Relaxed surfaces of SnSiGe4 (P42/n)

Miller indices refer to the conventional cell with roughly a = 5.5 Å, c = 9.7 Å. A slab's termination, or an adsorbate's site, needn't be the most stable one. Unless it was free, the lattice is the bulk crystal's, which may come from another functional.

A (001) slab (16 Ge, 4 Si and 4 Sn atoms), relaxed in r2SCAN+rVV10:
24
Lattice="5.5036 0 0 0 5.5036 0 0 0 31.6652" pbc="T T F"
Ge 1.818 1.173 6.77
Ge 3.188 4.854 7.652
Sn 0.056 0.061 8.431
Si 2.661 2.687 8.586
Ge 4.533 1.932 9.95
Ge 0.891 3.603 9.965
Ge 3.695 0.798 11.975
Ge 1.775 4.701 11.983
Si 5.486 0.002 13.41
Sn 2.739 2.75 13.385
Ge 0.799 1.801 14.819
Ge 4.677 3.701 14.815
Ge 1.93 0.944 16.836
Ge 3.556 4.547 16.839
Si 2.746 2.743 18.245
Sn 5.494 5.499 18.269
Ge 4.538 1.947 19.679
Ge 0.954 3.548 19.671
Ge 3.7 0.813 21.704
Ge 1.838 4.646 21.689
Si 0.068 0.058 23.069
Sn 2.673 2.685 23.224
Ge 5.045 3.395 24.003
Ge 0.911 1.572 24.884

A (101) slab (24 Ge, 6 Si and 6 Sn atoms), relaxed in r2SCAN+rVV10 with the first 12 atoms held:
36
Lattice="5.5036 0 0 0 11.1552 0 0 0 27.7814" pbc="T T F"
Ge 0.952 3.536 11.927
Ge 3.563 6.486 12.464
Ge 3.704 0.42 13.324
Ge 4.551 2.736 13.338
Si 2.752 4.367 13.331
Si 0 9.945 13.331
Ge 4.693 7.826 14.198
Ge 1.8 10.776 14.734
Ge 1.941 4.71 15.594
Sn 0 3.009 15.724
Sn 2.752 8.587 15.724
Ge 0.811 6.886 15.854
Ge 0.558 6.941 7.151
Ge 4.538 8.548 8.168
Si 0.157 1.561 8.307
Ge 4.342 5.468 8.404
Si 2.593 7.146 8.569
Ge 3.993 3.125 8.957
Ge 4.869 10.64 9.373
Ge 1.803 2.322 9.937
Sn 2.82 0.106 10.878
Sn 5.409 5.647 10.859
Ge 1.875 7.394 10.854
Ge 0.842 9.604 11.102
Ge 1.009 0.83 16.7
Ge 3.551 3.805 17.263
Si 2.795 1.649 18.109
Si 0.004 7.295 18.116
Ge 3.714 8.941 18.132
Ge 4.698 0.118 18.332
Ge 4.536 5.228 19.03
Ge 1.711 8.397 19.57
Ge 1.218 1.671 19.943
Sn 2.16 5.799 20.134
Ge 0.29 3.934 20.853
Sn 0.247 10.487 20.852

A (111) slab (24 Ge, 6 Si and 6 Sn atoms), relaxed in r2SCAN+rVV10:
36
Lattice="7.7833 0 0 3.8916 10.4544 0 0 0 23.554" pbc="T T F"
Ge 1.745 0.368 6.993
Ge 5.693 2.11 7.529
Ge 8.663 5.207 7.556
Sn 7.617 9.264 7.673
Si 4.127 9.204 7.887
Ge 4.744 6.899 8.204
Ge 3.062 5.151 8.585
Ge 9.869 10.301 8.577
Ge 7.203 6.88 8.667
Sn 7.729 3.127 8.898
Si 4.035 2.97 9.108
Ge 2.066 1.539 9.23
Sn 3.922 7.567 10.724
Ge 9.604 9.123 10.772
Si 7.784 7.532 10.929
Ge 7.111 3.619 11.409
Ge 4.61 3.658 11.385
Ge 1.849 0.564 11.523
Ge 5.935 8.599 12.031
Ge 8.456 5.544 12.145
Ge 3.173 5.504 12.169
Si 7.783 1.63 12.625
Ge 5.963 0.039 12.782
Sn 3.861 1.596 12.83
Ge 5.717 7.624 14.324
Si 3.748 6.193 14.446
Sn 7.838 6.036 14.656
Ge 8.363 2.282 14.887
Ge 4.721 4.012 14.969
Ge 9.589 9.316 14.977
Ge 3.039 2.264 15.35
Si 7.548 10.413 15.667
Sn 4.058 10.353 15.881
Ge 6.903 3.956 15.998
Ge 9.874 7.053 16.025
Ge 6.038 8.794 16.561

A (210) slab (40 Ge, 10 Si and 10 Sn atoms), relaxed in r2SCAN+rVV10:
60
Lattice="9.703 0 0 0 12.3064 0 0 0 25.9544" pbc="T T F"
Ge 3.386 8.681 7.049
Ge 6.472 1.084 7.593
Ge 2.488 4.096 7.76
Sn 4.081 6.269 7.777
Ge 6.922 11.017 7.99
Ge 1.552 12.236 8.269
Si 0.766 5.641 8.525
Sn 9.52 10.189 8.506
Ge 1.399 7.969 8.564
Ge 8.246 2.299 8.732
Si 4.896 9.787 8.666
Ge 8.228 4.772 8.886
Ge 6.195 6.139 9.46
Sn 4.862 1.209 9.726
Ge 3.347 11.322 9.824
Ge 3.447 3.393 9.947
Si 0.231 1.119 9.967
Ge 6.305 8.545 10.2
Ge 8.32 9.872 10.834
Ge 1.404 7.157 11.003
Si 4.893 4.914 11.119
Sn 0.016 4.835 11.155
Ge 1.531 2.69 11.297
Ge 8.302 12.303 11.453
Ge 6.231 1.229 11.989
Ge 3.437 6.481 12.252
Sn 4.847 8.652 12.327
Ge 3.413 10.824 12.309
Si 0.001 8.604 12.374
Ge 6.295 3.649 12.632
Ge 8.259 4.965 13.322
Si 4.851 0.01 13.581
Ge 1.438 10.097 13.645
Sn 0.005 12.269 13.628
Ge 1.415 2.134 13.703
Ge 8.324 7.385 13.966
Ge 6.253 8.618 14.502
Ge 3.32 5.924 14.657
Si 9.661 3.7 14.835
Sn 4.836 3.779 14.8
Ge 3.447 1.458 14.952
Ge 6.235 11.049 15.12
Ge 8.249 0.069 15.754
Ge 1.405 5.221 16.007
Si 4.621 7.496 15.987
Ge 1.504 9.599 16.13
Sn 9.693 7.406 16.228
Ge 8.359 2.476 16.494
Ge 6.327 3.842 17.069
Ge 6.308 6.315 17.223
Si 9.658 11.134 17.288
Ge 3.452 0.646 17.39
Si 4.085 2.974 17.43
Sn 5.035 10.732 17.448
Ge 3.299 8.685 17.686
Ge 7.633 9.904 17.964
Sn 0.77 2.346 18.177
Ge 2.363 4.518 18.194
Ge 8.083 7.53 18.361
Ge 1.466 12.24 18.905
